Relaxed crystal structures

FeGeS2 (Pbcm), relaxed in r2SCAN+rVV10:
{"group": "Pbcm", "cell": {"a": 3.628, "b": 5.674, "c": 14.169}, "sites": [["Fe", "4d", 0.2252, 0.0816, 0.25], ["Ge", "4c", 0.0354, 0.25, 0], ["S", "8e", 0.2694, 0.7419, 0.1486]]}

FeGeS2 (Pnma), relaxed in r2SCAN+rVV10:
{"group": "Pnma", "cell": {"a": 5.837, "b": 3.704, "c": 14.896}, "sites": [["Ge", "4c", 0.1956, 0.25, 0.0579], ["Fe", "4c", 0.5348, 0.75, 0.1862], ["S", "4c", 0.5972, 0.25, 0.0975], ["S", "4c", 0.1349, 0.75, 0.167]]}

FeGeS2 (Pnma), relaxed in r2SCAN+rVV10:
{"group": "Pnma", "cell": {"a": 5.909, "b": 3.638, "c": 14.816}, "sites": [["Ge", "4c", 0.1932, 0.25, 0.0665], ["Fe", "4c", 0.7005, 0.75, 0.1791], ["S", "4c", 0.5879, 0.25, 0.0975], ["S", "4c", 0.0946, 0.75, 0.1721]]}

FeGeS2 (C2/c), relaxed in r2SCAN+rVV10:
{"group": "C2/c", "cell": {"a": 10.708, "b": 10.708, "c": 12.995, "beta": 101.89}, "sites": [["Fe", "4e", 0, 0.6892, 0.25], ["Fe", "4e", 0, 0.1862, 0.25], ["Fe", "8f", 0.2485, 0.0622, 0.7499], ["Ge", "8f", 0.297, 0.3118, 0.9409], ["Ge", "8f", 0.549, 0.5632, 0.9433], ["S", "8f", 0.1469, 0.441, 0.8525], ["S", "8f", 0.404, 0.1838, 0.8525], ["S", "8f", 0.3974, 0.6915, 0.8561], ["S", "8f", 0.6555, 0.4334, 0.8561]]}

FeGeS2 (P-4), relaxed in r2SCAN+rVV10:
{"group": "P-4", "cell": {"a": 5.307, "c": 46.586}, "sites": [["Fe", "2g", 0, 0.5, 0], ["Fe", "2g", 0, 0.5, 0.1086], ["Fe", "2g", 0, 0.5, 0.8914], ["Fe", "2g", 0, 0.5, 0.2172], ["Fe", "2g", 0, 0.5, 0.7828], ["Fe", "2g", 0, 0.5, 0.3261], ["Fe", "2g", 0, 0.5, 0.6747], ["Fe", "2g", 0, 0.5, 0.5689], ["Ge", "2g", 0, 0.5, 0.4396], ["Ge", "2e", 0, 0, 0.0543], ["Ge", "2e", 0, 0, 0.1628], ["Ge", "2e", 0, 0, 0.2714], ["Ge", "2e", 0, 0, 0.3798], ["Ge", "4h", 0.2863, 0.2158, 0.4681], ["Ge", "1b", 0, 0, 0.5], ["Ge", "1d", 0.5, 0.5, 0.5], ["S", "4h", 0.2527, 0.2527, 0.0279], ["S", "4h", 0.2526, 0.7474, 0.0807], ["S", "4h", 0.2528, 0.2528, 0.1365], ["S", "4h", 0.2526, 0.7472, 0.1893], ["S", "4h", 0.2534, 0.2529, 0.2452], ["S", "4h", 0.2516, 0.7459, 0.2979], ["S", "4h", 0.2579, 0.2518, 0.3538], ["S", "4h", 0.2466, 0.7362, 0.4068]]}

Fe2GeS4 (P-42m), relaxed in r2SCAN+rVV10:
{"group": "P-42m", "cell": {"a": 5.216, "c": 5.155}, "sites": [["Ge", "1a", 0, 0, 0], ["Fe", "2f", 0.5, 0, 0.5], ["S", "4n", 0.2554, 0.2554, 0.2416]]}

FeGeS2 (Pmn21), relaxed in r2SCAN+rVV10:
{"group": "Pmn2_1", "cell": {"a": 3.767, "b": 10.918, "c": 3.972}, "sites": [["Fe", "2a", 0, 0.0058, 0], ["S", "2a", 0, 0.1132, 0.4999], ["Ge", "2a", 0, 0.3824, -0.0689], ["S", "2a", 0, 0.5982, 0.0278]]}

FeGeS2 (C222), relaxed in r2SCAN+rVV10:
{"group": "C222", "cell": {"a": 5.323, "b": 105.691, "c": 5.353}, "sites": [["Fe", "2a", 0, 0, 0], ["Fe", "2c", 0.5, 0, 0.5], ["Fe", "4h", 0, 0.0253, 0.5], ["Fe", "4g", 0, 0.5252, 0], ["Fe", "4h", 0, 0.073, 0.5], ["Fe", "4g", 0, 0.573, 0], ["Fe", "4h", 0, 0.1205, 0.5], ["Fe", "4g", 0, 0.6205, 0], ["Fe", "4h", 0, 0.168, 0.5], ["Fe", "4g", 0, 0.6681, 0], ["Ge", "4g", 0, 0.0493, 0], ["Ge", "4g", 0, 0.0968, 0], ["Ge", "4g", 0, 0.1443, 0], ["Ge", "4g", 0, 0.1923, 0], ["Ge", "8l", 0.1681, 0.2232, 0.1565], ["Ge", "4h", 0, 0.235, 0.5], ["Ge", "4g", 0, 0.7369, 0], ["Ge", "4k", 0.25, 0.25, 0.7212], ["S", "8l", 0.2502, 0.0126, 0.2506], ["S", "8l", 0.2478, 0.0374, 0.7528], ["S", "8l", 0.2527, 0.0608, 0.2524], ["S", "8l", 0.2515, 0.0852, 0.7488], ["S", "8l", 0.2519, 0.1083, 0.2515], ["S", "8l", 0.2516, 0.1328, 0.7487], ["S", "8l", 0.2526, 0.1558, 0.2517], ["S", "8l", 0.2491, 0.1803, 0.75], ["S", "8l", 0.257, 0.2033, 0.2498]]}

FeS (I-4m2), relaxed in r2SCAN+rVV10:
{"group": "I-4m2", "cell": {"a": 3.655, "c": 5.552}, "sites": [["Fe", "2a", 0, 0, 0], ["S", "2c", 0, 0.5, 0.25]]}

FeGeS2 (C222), relaxed in r2SCAN+rVV10:
{"group": "C222", "cell": {"a": 5.352, "b": 104.441, "c": 5.367}, "sites": [["Fe", "2b", 0, 0.5, 0], ["Fe", "2d", 0, 0, 0.5], ["Fe", "4h", 0, 0.0479, 0.5], ["Fe", "4g", 0, 0.5479, 0], ["Fe", "4h", 0, 0.0957, 0.5], ["Fe", "4g", 0, 0.5957, 0], ["Fe", "4h", 0, 0.1436, 0.5], ["Fe", "4g", 0, 0.6436, 0], ["Fe", "4h", 0, 0.1917, 0.5], ["Fe", "4g", 0, 0.6914, 0], ["Ge", "4g", 0, 0.0239, 0], ["Ge", "4g", 0, 0.0718, 0], ["Ge", "4g", 0, 0.1196, 0], ["Ge", "4g", 0, 0.1675, 0], ["Ge", "8l", 0.1683, 0.2229, 0.1571], ["Ge", "4h", 0, 0.2349, 0.5], ["Ge", "4g", 0, 0.7367, 0], ["Ge", "4k", 0.25, 0.25, 0.7218], ["S", "8l", 0.2512, 0.0123, 0.251], ["S", "8l", 0.2512, 0.0356, 0.749], ["S", "8l", 0.2512, 0.0601, 0.251], ["S", "8l", 0.2512, 0.0834, 0.749], ["S", "8l", 0.2512, 0.108, 0.251], ["S", "8l", 0.2511, 0.1313, 0.749], ["S", "8l", 0.2514, 0.1559, 0.2508], ["S", "8l", 0.2479, 0.1792, 0.7501], ["S", "8l", 0.2827, 0.2033, 0.278]]}

FeGeS2 (P-1), relaxed in r2SCAN+rVV10:
{"group": "P-1", "cell": {"a": 6.964, "b": 6.881, "c": 6.942, "alpha": 73.56, "beta": 110.44, "gamma": 68.66}, "sites": [["Fe", "1b", 0, 0, 0.5], ["Fe", "1c", 0, 0.5, 0], ["Fe", "1d", 0.5, 0, 0], ["Fe", "1h", 0.5, 0.5, 0.5], ["Ge", "2i", 0.199, 0.152, 0.345], ["Ge", "2i", 0.3499, 0.5038, 0.1461], ["S", "2i", 0.1324, 0.301, 0.8463], ["S", "2i", 0.141, 0.7037, 0.4347], ["S", "2i", 0.3431, 0.8024, 0.8539], ["S", "2i", 0.4959, 0.1595, 0.6525]]}

FeGeS2 (P21/m), relaxed in r2SCAN+rVV10:
{"group": "P2_1/m", "cell": {"a": 6.408, "b": 3.476, "c": 7.535, "beta": 92.1}, "sites": [["Fe", "2e", 0.2547, 0.25, 0.6924], ["Ge", "2e", 0.2437, 0.25, 0.363], ["S", "2e", 0.5966, 0.25, 0.7918], ["S", "2e", 0.0708, 0.75, 0.7973]]}

FeGeS2 (P21/m), relaxed in r2SCAN+rVV10:
{"group": "P2_1/m", "cell": {"a": 4.868, "b": 3.602, "c": 9.334, "beta": 105.07}, "sites": [["Fe", "2e", 0.9669, 0.25, 0.8927], ["S", "2e", 0.3148, 0.25, 0.1129], ["S", "2e", 0.0863, 0.25, 0.6689], ["Ge", "2e", 0.6229, 0.25, 0.3777]]}

FeGeS2 (Pnma), relaxed in r2SCAN+rVV10:
{"group": "Pnma", "cell": {"a": 7.746, "b": 3.518, "c": 24.684}, "sites": [["Fe", "4c", 0.1253, 0.25, 0.0052], ["Fe", "4c", 0.1247, 0.25, 0.4954], ["Ge", "4c", 0.0393, 0.25, 0.2081], ["Ge", "4c", 0.2118, 0.25, 0.2917], ["S", "4c", 0.3732, 0.25, 0.6577], ["S", "4c", 0.3757, 0.25, 0.0537], ["S", "4c", 0.3743, 0.25, 0.4471], ["S", "4c", 0.3765, 0.25, 0.842]]}
